Relaxed structures: amorphous SiO2/HfO2 with an oxide layer of 75% Ba and 25% Sm

Each slab has the added oxide between SiO2 below and HfO2 above. Learned potentials melted, quenched and relaxed it. DFT then relaxed only its middle, for up to 12 steps.

A slab (Ba6Hf24O105Si24Sm2), relaxed in r2SCAN:
161
Lattice="10.5 0 0 0 10.5 0 0 0 30" pbc="T T F"
O 8.038 7.598 5.45
O 1.297 8.131 5.535
O 9.515 9.741 5.472
O 1.598 0.231 5.699
O 1.614 5.299 5.652
O 8.597 4.931 5.835
O 2.584 2.646 5.949
O 6.602 9.758 5.928
Si 0.568 9.525 6.033
Si 8.099 9.102 6.079
O 4.185 0.449 6.41
O 0.085 3.268 6.447
Si 8.619 6.443 6.413
Si 1.216 6.733 6.376
Si 2.69 1.112 6.532
Si 1.607 3.85 6.457
O 10.165 6.702 6.815
Si 9.147 3.828 6.911
O 7.977 2.748 7.077
Si 5.559 10.349 7.068
O 2.138 6.81 7.711
O 8.351 9.051 7.691
O 0.426 9.484 7.659
O 6.371 1.012 7.815
O 7.773 6.522 7.786
O 2.039 4.202 7.976
O 2.243 1.185 8.101
O 9.152 0.88 8.277
Si 7.746 1.691 8.272
O 5.19 9.317 8.3
O 9.245 4.48 8.419
Si 9.56 9.828 8.447
Si 2.451 5.575 8.723
O 6.657 4.666 9.046
Si 8.066 5.465 8.967
O 4.051 5.562 8.969
Si 2.432 0.403 9.476
O 2.847 9.303 9.537
Si 4.456 9.686 9.692
O 7.432 2.047 9.817
Si 5.443 5.447 9.824
O 4.017 0.797 9.889
O 9.813 9.551 10.026
O 1.656 5.901 10.109
O 5.886 6.968 10.119
O 8.611 6.114 10.279
O 1.193 0.872 10.355
O 5.343 9.282 10.961
Si 10.411 0.152 11.094
O 5.531 4.766 11.339
Si 7.766 1.815 11.412
Si 6.064 7.889 11.448
O 9.273 1.216 11.462
Si 1.123 6.009 11.679
Si 8.664 6.781 11.727
O 7.687 8.103 11.702
Ba 4.428 2.244 12.04
O 7.757 3.355 11.973
O 0.652 4.476 11.999
O 10.245 6.947 12.001
O 6.713 0.993 12.275
O 0.565 10.04 12.43
Si 6.804 4.539 12.5
O 7.868 5.766 12.73
O 2.218 6.598 12.684
O 5.331 7.429 12.783
O 1.052 2.042 13.043
O 3.135 0.314 13.062
Si 1.313 3.64 13.242
O 2.915 3.871 13.162
Si 1.573 0.514 13.36
O 5.941 4.271 13.801
Sm 4.029 5.693 13.781
Ba 5.389 9.761 14.062
O 0.654 4.228 14.599
O 1.186 0.08 14.846
Ba 0.944 7.83 15.193
O 3.076 5.691 15.786
Ba 9.298 0.546 16.035
O 2.763 2.628 16.027
O 6.728 6.909 15.955
O 9.032 8.192 15.987
Ba 8.644 4.946 16.063
O 6.883 9.69 16.191
Hf 1.737 4.221 16.359
O 4.274 9.785 16.432
Si 7.527 8.201 16.501
Sm 2.474 0.586 16.699
O 0.375 5.923 16.803
O 10.407 2.962 16.951
O 0.628 9.669 17.137
Ba 5.044 6.144 17.722
Hf 5.523 9.869 17.973
O 7.122 8.283 18.179
O 4.087 3.93 18.434
O 6.823 4.042 18.434
O 6.742 1.007 18.47
O 1.572 4.336 18.547
O 9.516 0.81 18.608
O 4.176 0.873 18.682
O 1.491 1.081 18.737
O 1.746 7.827 18.67
Hf 0.456 6.194 18.759
Hf 0.099 2.683 18.905
Hf 5.427 2.594 19.027
O 9.498 4.795 19.038
Hf 0.31 9.558 19.042
O 9.65 7.694 19.116
O 4.451 8.622 19.136
Hf 8.091 0.864 20.103
Hf 7.901 4.335 20.103
Hf 2.961 4.376 20.118
O 4.03 6.065 20.146
Hf 7.933 8.107 20.138
Hf 2.814 1.104 20.22
Hf 3.019 7.771 20.19
O 9.151 2.639 20.314
O 7.17 6.221 20.543
O 9.267 9.706 20.472
O 6.694 2.629 20.647
O 1.511 2.708 20.624
O 4.084 2.664 20.597
O 1.494 6.078 20.62
O 1.823 9.695 20.567
O 6.732 9.708 20.593
O 2.723 0.921 22.285
O 7.973 0.921 22.289
O 2.72 4.421 22.287
O 7.972 4.42 22.291
O 2.723 7.921 22.284
O 7.974 7.92 22.29
O 0.194 0.921 22.478
O 5.445 0.921 22.482
O 0.193 4.421 22.482
O 5.443 4.419 22.481
O 0.194 7.921 22.481
O 5.447 7.92 22.48
Hf 1.308 2.672 22.768
Hf 6.56 2.671 22.774
Hf 1.308 6.172 22.768
Hf 6.559 6.169 22.772
Hf 1.31 9.671 22.766
Hf 6.561 9.67 22.771
Hf 3.973 0.919 23.871
Hf 9.225 0.919 23.872
Hf 3.972 4.418 23.872
Hf 9.223 4.42 23.875
Hf 3.973 7.919 23.868
Hf 9.224 7.92 23.874
O 2.677 2.672 24.243
O 7.929 2.672 24.249
O 2.676 6.175 24.242
O 7.927 6.172 24.247
O 2.678 9.674 24.241
O 7.928 9.673 24.247
O 5.119 2.67 24.298
O 10.371 2.669 24.295
O 5.118 6.168 24.294
O 10.37 6.171 24.296
O 5.12 9.669 24.294
O 10.371 9.671 24.294

A slab (Ba6Hf24O105Si24Sm2), relaxed in r2SCAN:
161
Lattice="10.5 0 0 0 10.5 0 0 0 30" pbc="T T F"
O 3.55 8.438 5.416
O 6.117 7.909 5.478
O 8.722 7.001 5.649
O 0.806 8.001 5.611
O 2.307 5.9 5.857
Si 2.321 7.546 6.038
O 5.354 0.035 6.075
O 6.654 5.325 6.119
Si 4.986 8.916 6.103
Si 7.18 6.887 6.208
O 6.625 2.439 6.48
Si 10.06 7.42 6.515
O 7.717 10.283 6.944
Si 6.469 0.862 7
O 0.992 3.598 7.051
Si 6.401 3.985 7.061
Si 1.484 5.181 7.106
O 0.138 6.085 7.276
O 4.889 4.062 7.631
O 9.618 8.591 7.567
O 7.299 7.582 7.694
O 2.421 7.739 7.653
O 4.834 8.659 7.709
Si 8.091 9.01 7.931
O 7.447 4.266 8.26
O 2.571 5.163 8.332
Si 1.266 2.675 8.386
O 0.709 1.144 8.499
Si 3.432 8.661 8.503
O 2.777 10.134 8.496
O 6.251 1.048 8.625
O 2.889 2.609 8.577
Si 3.678 4.028 8.697
O 8.47 2.105 9.257
Si 1.385 10.407 9.343
O 7.995 9.711 9.398
Si 7.982 3.634 9.61
O 0.63 9.053 9.578
Si 7.546 0.811 9.677
O 0.832 3.409 9.788
O 3.802 7.961 9.93
O 9.182 4.612 10.108
O 4.144 4.284 10.197
Ba 9.597 7.431 10.356
O 6.841 3.682 10.727
O 1.68 0.488 10.838
Si 10.375 3.878 10.984
O 7.597 0.895 11.291
Si 3.74 7.708 11.536
Si 3.809 4.587 11.741
O 9.655 2.676 11.793
O 3.272 6.141 11.84
O 0.552 5.035 11.906
O 2.803 8.882 12.103
Si 1.789 10.15 12.219
Si 6.737 4.11 12.316
O 5.144 7.868 12.324
O 2.815 3.487 12.43
Si 8.454 1.766 12.469
O 5.178 4.433 12.564
O 7.668 5.316 12.708
O 9.56 6.992 12.734
O 0.434 9.399 12.771
O 7.257 2.751 13.062
O 2.397 0.825 13.161
Si 0.188 5.95 13.242
Si 2.896 2.312 13.607
O 8.938 0.896 13.669
O 1.306 7.045 13.862
Si 5.566 7.818 13.931
O 7.061 8.464 14.039
Si 0.45 8.521 14.199
O 4.357 2.211 14.27
Hf 8.058 6.628 14.255
O 10.137 5.113 14.479
O 5.89 6.334 14.477
Ba 6.356 0.517 14.592
O 2.035 2.732 14.917
O 4.442 8.485 14.876
O 9.685 7.957 15.078
O 1.224 9.554 15.155
Ba 3.499 5.67 15.309
Ba 10.297 1.406 15.831
O 8.147 5.958 16.076
Hf 3.619 2.29 16.331
Sm 3.043 9.473 16.386
O 4.592 0.63 16.45
O 4.642 3.92 16.643
Sm 0 6.125 16.584
O 7.616 1.274 16.653
O 1.664 4.52 17.069
O 1.906 7.525 17.171
O 2.063 1.021 17.268
Ba 7.15 3.977 17.491
Ba 7.385 7.83 17.881
Hf 7.729 0.804 18.512
O 9.245 2.296 18.509
O 9.255 6.115 18.475
O 9.019 9.695 18.518
O 3.766 2.578 18.713
O 3.782 6.061 18.71
Hf 2.541 4.34 18.78
O 3.266 9.458 18.86
O 6.173 10.001 18.941
Hf 2.316 7.531 19.113
Hf 2.404 1.019 19.224
O 6.573 2.083 19.488
O 1.394 2.854 19.622
O 1.338 5.716 19.652
O 6.048 4.536 19.875
O 5.963 7.668 20.027
O 0.65 8.072 19.987
O 0.763 0.484 20.169
Hf 4.873 9.388 20.238
Hf 10.036 2.438 20.273
Hf 5.033 2.776 20.344
Hf 9.964 6.166 20.281
Hf 9.827 9.527 20.321
Hf 4.939 6.036 20.397
O 3.898 0.83 20.733
O 8.764 0.806 20.804
O 3.62 4.326 20.83
O 9.244 4.283 20.775
O 3.533 7.756 20.837
O 8.786 7.785 20.849
O 4.837 2.553 22.473
O 10.086 2.55 22.472
O 4.838 6.042 22.472
O 10.086 6.047 22.471
O 4.84 9.543 22.467
O 10.092 9.545 22.471
O 2.307 2.546 22.662
O 7.557 2.547 22.666
O 2.308 6.045 22.663
O 7.559 6.045 22.668
O 2.312 9.546 22.67
O 7.563 9.544 22.66
Hf 8.675 0.797 22.948
Hf 3.427 7.794 22.95
Hf 3.424 0.797 22.952
Hf 3.427 4.296 22.954
Hf 8.676 4.296 22.954
Hf 8.679 7.795 22.953
Hf 0.838 2.546 24.056
Hf 6.089 2.546 24.058
Hf 0.84 6.045 24.057
Hf 6.089 6.044 24.059
Hf 0.839 9.544 24.059
Hf 6.092 9.543 24.051
O 4.793 0.798 24.423
O 10.04 0.799 24.424
O 4.794 4.303 24.432
O 10.044 4.303 24.429
O 4.796 7.796 24.422
O 10.046 7.797 24.429
O 1.983 0.797 24.481
O 7.234 0.793 24.473
O 1.987 4.293 24.48
O 7.238 4.292 24.483
O 1.989 7.793 24.479
O 7.239 7.797 24.48

A slab (Ba6Hf24O105Si24Sm2), relaxed in r2SCAN:
161
Lattice="10.5 0 0 0 10.5 0 0 0 30" pbc="T T F"
O 10.174 3.996 5.41
O 0.719 6.55 5.478
O 10.313 9.225 5.571
O 7.575 3.194 5.712
O 9.475 1.37 5.801
O 2.319 4.42 5.788
O 6.128 1.006 5.888
Si 0.816 5 6.042
Si 9.132 2.937 6.119
O 4.923 3.544 6.063
Si 0.765 8.012 6.181
O 2.261 8.677 6.242
O 4.152 6.164 6.331
Si 6.217 2.586 6.389
Si 10.264 0.127 6.455
O 5.412 8.695 6.465
O 3.888 0.28 6.641
Si 3.755 4.588 6.561
O 1.303 0.606 6.671
Si 5.433 10.312 6.782
Si 2.505 10.096 7.044
Si 4.936 7.294 7.207
O 0.504 5.069 7.64
O 9.269 3.171 7.723
O 6.242 6.45 7.654
O 0.287 7.834 7.726
O 9.679 10.195 7.918
O 6.409 2.52 8.014
O 3.454 4.271 8.125
O 8.171 8.088 8.075
O 6.099 10.469 8.265
Si 9.75 4.507 8.508
O 4.032 7.667 8.511
Si 9.619 8.668 8.476
O 8.523 5.543 8.634
Si 7.463 6.754 8.647
O 2.544 9.824 8.636
Si 6.594 1.3 9.075
Si 3.412 8.715 9.59
Si 3.348 4.551 9.68
O 8.104 1.204 9.759
O 2.179 5.688 9.944
Ba 0.692 1.19 9.982
O 10.348 4.162 9.982
O 6.701 7.221 9.993
O 9.88 8.572 10.049
O 5.597 1.566 10.333
O 4.784 4.775 10.325
O 2.359 3.367 10.358
O 4.757 9.158 10.354
Si 1.252 4.596 10.732
O 2.421 8.287 10.747
O 7.167 9.64 10.784
Si 6.105 8.456 10.886
Si 7.985 0.425 11.247
O 1.77 0.157 11.741
Si 9.63 8.632 11.718
O 9.371 10.298 11.775
Si 5.664 1.697 12.014
Si 5.149 4.766 11.95
O 6.583 5.496 12.125
O 8.566 7.469 12.078
Si 2.014 9.106 12.144
O 7.297 1.424 12.277
O 1.105 4.817 12.275
O 5.378 3.241 12.378
O 6.049 7.944 12.412
O 0.536 8.376 12.426
O 3.811 5.365 12.636
O 4.809 0.727 12.887
Si 7.228 6.827 12.862
Si 2.36 4.952 13.422
O 2.868 9.014 13.464
O 2.59 3.513 14.05
Ba 2.673 1.13 14.191
O 1.952 6.071 14.441
O 7.36 6.595 14.392
O 8.97 9.21 14.674
Ba 5.559 9.046 14.924
Ba 0.99 8.236 15.252
Ba 8.122 2.598 16.333
Ba 3.642 5.134 16.31
O 7.015 0.417 16.534
O 4.429 7.517 16.481
Hf 8.622 9.623 16.515
O 10.135 0.597 16.628
Sm 7.798 6.298 16.694
O 6.21 4.636 16.858
O 6.954 8.254 16.918
O 9.766 7.716 16.968
O 1.553 2.635 18.323
Hf 5.24 7.786 18.323
O 1.37 9.43 18.341
O 4.306 2.74 18.449
O 9.231 5.422 18.359
O 1.347 6.032 18.448
O 4.091 9.528 18.358
O 9.56 2.58 18.528
O 6.937 2.651 18.506
Sm 5.658 0.721 18.64
Hf 0.287 0.828 18.616
O 4.209 5.892 18.597
O 9.333 9.665 18.598
Hf 0.228 7.851 18.784
Hf 0.409 4.218 18.931
Hf 5.691 4.282 18.874
O 6.748 6.333 18.901
O 6.551 9.076 19.337
O 1.816 0.788 20.03
Hf 3.014 2.522 19.996
Hf 2.908 9.535 19.991
Hf 8.228 2.522 20.096
Hf 8.265 5.836 20.099
Hf 2.896 6.078 20.11
Hf 8.156 9.681 20.195
O 1.832 4.268 20.332
O 1.71 7.796 20.285
O 7.115 0.878 20.354
O 7.081 4.243 20.413
O 9.326 7.695 20.378
O 4.273 7.764 20.422
O 4.262 0.788 20.517
O 9.653 0.837 20.493
O 4.357 4.263 20.566
O 9.656 4.265 20.578
O 3.187 2.533 22.197
O 8.438 2.535 22.201
O 3.179 6.019 22.2
O 8.429 6.019 22.201
O 3.186 9.522 22.199
O 8.438 9.522 22.2
O 0.462 2.524 22.392
O 5.713 2.528 22.394
O 0.456 6.021 22.396
O 5.705 6.027 22.401
O 0.462 9.519 22.388
O 5.708 9.524 22.395
Hf 4.597 0.777 22.683
Hf 9.848 0.771 22.682
Hf 4.592 4.275 22.686
Hf 9.838 4.271 22.687
Hf 4.592 7.774 22.687
Hf 9.844 7.77 22.684
Hf 1.929 2.524 23.779
Hf 7.18 2.527 23.784
Hf 1.924 6.019 23.783
Hf 7.176 6.024 23.787
Hf 1.928 9.52 23.779
Hf 7.178 9.524 23.781
O 3.22 0.776 24.148
O 8.471 0.776 24.148
O 0.781 0.769 24.206
O 6.031 0.775 24.209
O 0.774 4.271 24.213
O 3.216 4.273 24.157
O 6.024 4.275 24.216
O 8.465 4.275 24.163
O 0.777 7.772 24.212
O 3.216 7.772 24.154
O 6.027 7.779 24.217
O 8.468 7.772 24.152

A slab (Ba6Hf24O105Si24Sm2), relaxed in r2SCAN:
161
Lattice="10.5 0 0 0 10.5 0 0 0 30" pbc="T T F"
O 3.506 0.895 5.318
O 6.03 0.002 5.445
O 8.492 1.073 5.546
O 0.724 1.404 5.468
O 3.828 8.836 5.757
Si 4.524 10.298 5.981
Si 2.151 1.126 6.201
Si 9.848 1.529 6.326
O 1.508 7.546 6.319
Si 7.138 0.727 6.391
O 4.62 3.964 6.43
O 7.426 4.479 6.375
O 1.972 4.996 6.527
O 9.909 5.659 6.609
O 9.697 3.078 6.732
Si 2.565 8.672 6.801
O 1.912 10.171 6.923
O 6.497 2.115 6.962
Si 6.124 3.7 7.033
Si 0.924 6.165 6.993
O 2.488 2.455 7.097
Si 3.104 3.962 7.098
Si 8.919 4.444 7.08
O 4.598 0.019 7.619
O 9.974 0.565 7.639
O 7.571 10.186 7.575
O 3.237 8.404 8.276
Si 8.942 10.105 8.457
O 6.092 4.233 8.577
O 3.309 4.565 8.563
O 0.801 6.593 8.562
O 8.658 4.427 8.699
O 9.435 8.549 8.691
Si 4.135 9.627 8.904
Si 7.366 3.838 9.466
Si 0.008 7.644 9.524
O 7.328 2.227 9.632
O 3.138 0.131 9.665
O 5.293 9.183 9.922
O 8.899 0.237 9.962
O 2.208 2.599 10.029
Si 2.778 4.128 10.083
O 0.867 8.779 10.285
O 1.671 5.179 10.571
Si 2.725 1.226 10.738
O 9.95 6.652 10.69
Si 7.884 1.21 10.761
O 7.379 4.463 10.941
O 3.844 4.122 11.349
Si 6.002 9.313 11.411
O 6.833 0.234 11.462
O 9.991 4.19 11.543
Si 0.41 5.537 11.516
O 1.543 0.517 11.623
O 3.981 1.598 11.694
O 6.828 7.993 11.713
Si 1.257 9.373 11.738
O 8.422 2.211 11.96
Si 8.499 3.892 12.036
O 2.641 8.604 12.08
Si 3.789 2.946 12.621
Ba 5.522 5.824 12.627
O 4.969 9.59 12.634
O 0.666 6.146 12.948
O 0.215 9.353 12.956
Ba 8.854 7.465 13.165
Si 3.692 8.863 13.324
O 2.401 2.77 13.418
O 7.986 4.546 13.374
O 4.981 3.367 13.604
O 4.055 7.448 13.985
Sm 1.11 0.889 14.219
O 2.968 9.84 14.392
Ba 7.325 2.304 14.581
Ba 1.502 7.434 15.087
O 9.96 2.43 15.242
O 8.71 7.326 15.676
Ba 3.042 3.676 15.909
O 0.252 9.838 15.912
O 2.123 1.323 16.161
O 7.825 0.003 16.378
O 8.533 4.493 16.435
Si 9.813 3.463 16.49
O 0.665 4.345 16.743
Hf 9.073 8.968 16.699
Ba 4.606 10.084 16.721
O 6.251 2.075 16.856
O 2.751 6.123 16.942
Hf 1.095 0.417 17.54
O 10.439 7.195 17.611
Hf 8.678 6.122 17.666
O 9.338 2.505 17.813
Si 5.469 2.873 18.038
Hf 7.815 1.04 18.134
O 5.374 4.497 18.078
O 5.094 7.819 18.086
O 7.883 8.023 18.074
O 4.011 2.229 18.161
O 2.453 9.675 18.174
Hf 1.225 5.79 18.327
O 9.701 10.12 18.371
Hf 4.073 6.169 18.582
O 1.085 1.834 18.959
O 2.689 4.489 19.008
O 9.957 4.937 18.985
O 6.522 10.244 18.969
O 6.546 2.521 19.239
O 7.448 5.938 19.288
O 2.49 7.159 19.413
Hf 6.473 7.908 19.577
Hf 9.85 3.087 19.89
Hf 2.752 2.671 19.951
O 8.828 1.214 20.113
Hf 2.83 9.185 20.108
O 3.387 0.703 20.199
O 5.235 6.255 20.257
Hf 6.372 4.53 20.355
Hf 9.601 9.888 20.433
Sm 5.555 0.798 20.711
O 4.65 3.245 20.838
O 8.066 8.734 20.818
O 4.758 8.91 20.767
O 0.939 9.114 20.785
O 1.04 3.297 20.917
O 8.141 3.694 20.882
O 2.81 4.829 22.52
O 6.315 4.827 22.516
O 9.825 4.828 22.52
O 2.819 10.077 22.528
O 6.322 10.078 22.529
O 9.824 10.079 22.524
O 2.822 2.301 22.72
O 6.326 2.302 22.718
O 9.824 2.301 22.722
O 2.817 7.552 22.721
O 6.319 7.552 22.712
O 9.818 7.553 22.715
Hf 1.072 3.419 23.008
Hf 4.572 3.418 23.002
Hf 8.075 3.416 23.005
Hf 1.068 8.669 23.008
Hf 4.569 8.669 23.012
Hf 8.07 8.669 23.008
Hf 2.823 0.832 24.111
Hf 6.324 0.835 24.111
Hf 9.824 0.83 24.112
Hf 2.815 6.08 24.105
Hf 6.317 6.082 24.101
Hf 9.818 6.083 24.105
O 1.075 1.981 24.538
O 4.576 1.981 24.531
O 8.073 1.982 24.538
O 1.069 4.789 24.482
O 4.565 4.788 24.471
O 8.068 4.791 24.472
O 1.064 7.232 24.535
O 4.57 7.229 24.533
O 8.065 7.231 24.532
O 1.071 10.038 24.483
O 4.572 10.039 24.485
O 8.077 10.039 24.481

A slab (Ba6Hf24O105Si24Sm2), relaxed in r2SCAN:
161
Lattice="10.5 0 0 0 10.5 0 0 0 30" pbc="T T F"
O 4.682 3.587 5.471
O 5.248 6.187 5.549
O 3.889 1.062 5.555
O 7.399 4.626 5.583
O 4.439 8.883 5.645
O 2.062 2.992 5.908
O 0.279 1.008 5.988
Si 5.783 4.693 5.966
Si 3.622 2.554 6.194
O 9.86 3.636 6.159
O 8.658 9.953 6.244
O 9.553 6.292 6.317
Si 5.192 7.603 6.343
Si 4.602 10.347 6.353
O 6.201 0.14 6.52
Si 0.587 2.57 6.48
Si 8.778 4.847 6.484
O 6.732 8.081 6.62
O 0.325 8.695 6.755
Si 10.162 10.208 6.785
Si 7.301 9.563 7.023
Si 10.303 7.266 7.409
O 5.727 4.439 7.559
O 4.367 7.405 7.714
O 3.867 2.398 7.814
O 4.069 10.345 7.898
O 8.222 4.952 8.03
O 1.017 6.368 8.025
O 0.714 2.523 8.095
O 10.142 0.188 8.339
O 7.586 9.566 8.625
Si 6.739 4.906 8.717
O 9.318 7.638 8.653
Si 4.22 1.172 8.84
Si 10.347 1.604 9.107
Si 4.479 6.776 9.187
O 5.885 6.059 9.371
O 8.942 2.243 9.477
O 5.658 1.171 9.566
O 3.036 6.214 9.555
Si 1.516 6.816 9.557
Si 8.436 8.562 9.613
O 6.866 3.739 9.821
O 1.271 8.417 9.996
O 3.153 1.333 10.064
O 4.714 7.983 10.349
O 0.566 0.873 10.406
O 7.688 7.47 10.502
Si 7.978 2.908 10.594
O 9.365 9.424 10.602
O 0.844 5.859 10.682
Si 0.462 9.655 10.834
O 2.408 3.694 11.132
Si 5.765 1.147 11.197
Si 3.112 2.234 11.447
O 7.267 1.737 11.51
O 9.038 3.699 11.518
O 5.436 10.164 11.745
O 4.733 2.27 11.822
Si 1.651 4.984 11.794
Si 5.091 8.543 11.836
Si 7.377 6.716 11.923
O 6.655 5.325 11.975
O 0.729 9.841 12.385
O 2.777 5.823 12.571
O 8.887 6.333 12.609
O 6.4 7.882 12.574
O 2.328 1.681 12.706
Sm 0.125 1.554 12.782
Si 9.27 4.728 12.807
O 3.808 8.305 12.831
O 0.465 4.534 12.857
Si 3.145 7.012 13.663
Ba 5.821 4.156 14.002
O 8.675 4.052 14.097
O 1.888 7.457 14.526
O 4.312 6.364 14.578
O 0.439 1.371 14.806
Ba 2.329 10.098 14.977
O 4.025 1.901 15.505
Ba 2.037 3.463 15.58
Ba 10.113 6.735 15.763
O 6.747 0.841 16.096
Ba 8.917 2.248 16.214
O 6.627 3.599 16.376
O 6.5 6.644 16.506
Hf 4.576 6.643 16.608
Hf 5.434 2.031 16.807
O 10.451 4.359 16.834
O 3.817 4.767 16.859
O 10.193 8.957 16.863
O 3.883 8.527 16.985
Ba 7.208 9.207 17.255
Sm 7.004 4.953 18.132
O 2.19 2.865 18.251
O 4.955 0.733 18.385
O 9.176 0.799 18.388
O 9.064 6.093 18.504
O 1.883 10.488 18.535
O 4.974 6.059 18.639
O 1.795 5.567 18.735
Hf 3.789 9.564 18.745
Hf 10.379 9.664 18.661
O 5.42 3.26 18.804
Hf 10.414 4.471 18.782
O 8.57 3.429 18.944
Hf 3.531 4.311 18.886
O 5.617 8.73 19.274
O 8.573 8.816 19.332
O 0.405 8.056 19.821
Hf 1.876 1.633 19.886
O 3.282 8.064 19.989
Hf 8.986 1.777 20.083
O 0.281 2.886 20.06
Hf 5.176 1.725 20.18
Hf 8.963 7.149 20.206
Hf 1.804 6.766 20.311
Hf 5.187 7.148 20.305
O 3.464 2.83 20.41
O 7.069 6.241 20.494
O 3.649 0.308 20.553
O 0.09 0.413 20.561
O 7.082 1.145 20.581
O 3.6 5.591 20.654
O 0.005 5.655 20.65
O 1.824 3.876 22.226
O 5.323 3.876 22.226
O 8.818 3.878 22.229
O 1.833 9.126 22.222
O 5.335 9.126 22.227
O 8.829 9.128 22.223
O 1.826 1.155 22.416
O 5.327 1.154 22.423
O 8.826 1.158 22.42
O 1.827 6.405 22.42
O 5.33 6.405 22.422
O 8.829 6.406 22.421
Hf 0.076 0.043 22.702
Hf 3.577 0.041 22.706
Hf 7.077 0.041 22.709
Hf 0.076 5.292 22.709
Hf 3.577 5.292 22.707
Hf 7.077 5.291 22.71
Hf 1.824 2.627 23.809
Hf 5.324 2.629 23.811
Hf 8.824 2.628 23.813
Hf 1.83 7.88 23.808
Hf 5.332 7.879 23.813
Hf 8.83 7.879 23.81
O 0.076 1.48 24.233
O 3.571 1.484 24.232
O 7.075 1.481 24.237
O 0.069 3.923 24.183
O 3.572 3.926 24.184
O 7.067 3.923 24.187
O 0.081 6.733 24.236
O 3.579 6.735 24.232
O 7.081 6.731 24.238
O 0.08 9.175 24.175
O 3.582 9.177 24.183
O 7.083 9.175 24.185

A slab (Ba6Hf24O105Si24Sm2), relaxed in r2SCAN:
161
Lattice="10.5 0 0 0 10.5 0 0 0 29" pbc="T T F"
O 6.951 3.549 5.028
O 6.337 0.711 5.098
O 4.456 2.57 5.399
O 8.089 6.135 5.354
O 9.718 8.455 5.41
Si 6.037 2.273 5.539
O 7.079 8.586 5.58
O 1.895 8.942 5.562
O 0.237 0.528 5.705
Si 8.378 7.651 5.946
O 2.039 2.406 6.035
Si 7.242 4.876 6
Si 0.393 9.435 6.004
Si 6.135 9.835 6.019
O 3.613 6.975 6.09
O 4.548 9.423 6.069
O 5.799 5.492 6.394
Si 3.227 8.515 6.417
O 9.952 2.892 6.526
Si 0.662 1.818 6.611
Si 3.451 2.865 6.654
O 3.433 4.455 6.936
Si 4.321 5.8 6.96
O 6.229 2.314 7.137
O 8.01 4.345 7.345
O 8.595 7.397 7.533
O 6.647 10.227 7.517
O 0.296 9.447 7.617
Si 8.977 3.139 7.809
O 2.76 8.645 7.991
Si 6.831 1.205 8.138
O 3.767 2.085 8.072
O 0.946 1.65 8.222
O 8.358 1.677 8.24
O 4.397 6.359 8.456
Si 1.286 8.733 8.678
O 0.512 7.299 8.855
Si 9.382 7.283 8.933
O 9.627 3.591 9.22
O 5.89 1.381 9.436
Si 1.534 1.933 9.679
Si 4.384 2.132 9.721
O 8.817 5.962 9.669
O 1.631 3.53 9.859
O 4.215 3.849 9.923
O 8.912 8.427 10.011
O 1.342 9.495 10.094
O 2.973 1.336 10.175
Ba 5.918 6.236 10.254
Si 9.15 4.561 10.436
Si 2.818 4.256 10.664
O 0.486 1.329 10.829
O 2.323 5.765 10.962
O 7.851 4.07 11.206
Si 0.788 10.313 11.365
O 4.989 2.075 11.457
O 10.358 4.816 11.53
O 0.334 7.412 11.588
Si 9.402 8.188 11.579
Ba 7.516 1.248 11.671
Si 0.988 5.98 11.945
O 9.869 9.747 11.981
O 2.944 3.574 12.169
O 5.16 7.312 12.466
O 8.364 7.521 12.548
O 1.832 10.377 12.578
Si 4.292 2.771 12.736
O 6.681 9.686 12.973
Si 5.551 8.593 13.346
O 1.37 5.759 13.457
O 3.618 1.565 13.649
O 5.15 3.786 13.61
O 4.124 9.439 13.649
Si 2.97 0.058 13.704
Ba 0.713 2.916 13.661
Ba 7.616 4.932 13.745
O 8.366 2.33 13.806
Ba 3.689 6.017 14.524
Sm 8.215 8.608 14.692
O 6.039 8.025 14.831
O 9.27 6.593 15.068
O 2.354 0.017 15.181
Si 8.534 1.788 15.325
O 10.035 1.141 15.374
O 0.986 4.178 15.702
O 7.559 0.542 15.841
O 8.287 3.149 16.242
Hf 0.293 5.883 16.15
O 1.976 7.042 16.211
Ba 4.796 0.08 16.252
Sm 0.92 0.244 16.865
O 8.536 8.698 16.95
O 9.174 5.603 17.704
O 3.806 5.355 17.796
Hf 7.733 0 17.938
O 4.033 2.172 17.939
O 0.783 8.713 17.927
O 6.228 8.933 17.919
O 1.35 2.16 17.99
Hf 7.784 3.88 18.04
O 6.611 5.584 17.962
O 1.247 5.473 18.125
O 9.515 0.879 18.221
O 6.854 1.947 18.17
Hf 2.39 7.384 18.186
O 3.517 9.157 18.167
Hf 7.782 7.36 18.313
Hf 2.662 3.735 18.361
O 9.242 3.602 19.38
Hf 5.079 5.508 19.437
O 8.384 9.338 19.407
Hf 0.092 1.998 19.521
Hf 5.288 2.164 19.483
Hf 10.34 5.426 19.522
Hf 5.008 8.845 19.514
Hf 10.309 8.89 19.65
O 3.861 7.123 19.678
O 9.165 7.065 19.743
O 5.873 0.226 19.915
O 3.936 3.806 19.891
O 6.487 3.821 19.902
O 1.238 3.735 20.029
O 1.164 7.24 20.012
O 6.383 7.252 19.961
O 0.899 0.173 20.059
O 5.194 1.973 21.683
O 10.446 1.972 21.677
O 5.195 5.472 21.684
O 10.446 5.473 21.678
O 5.196 8.972 21.683
O 10.446 8.972 21.679
O 2.473 1.967 21.879
O 7.721 1.968 21.879
O 2.473 5.468 21.877
O 7.722 5.469 21.878
O 2.474 8.968 21.875
O 7.723 8.967 21.879
Hf 1.361 0.217 22.162
Hf 6.61 0.217 22.168
Hf 1.36 3.718 22.162
Hf 6.609 3.718 22.167
Hf 1.36 7.218 22.161
Hf 6.609 7.218 22.167
Hf 3.946 1.966 23.268
Hf 9.198 1.967 23.263
Hf 3.945 5.467 23.267
Hf 9.197 5.467 23.264
Hf 3.945 8.966 23.266
Hf 9.198 8.966 23.265
O 5.241 0.219 23.64
O 10.493 0.221 23.635
O 5.242 3.719 23.641
O 10.493 3.719 23.634
O 5.241 7.22 23.641
O 10.493 7.22 23.636
O 2.801 0.217 23.69
O 8.053 0.217 23.691
O 2.8 3.718 23.689
O 8.053 3.718 23.689
O 2.8 7.217 23.689
O 8.052 7.217 23.692
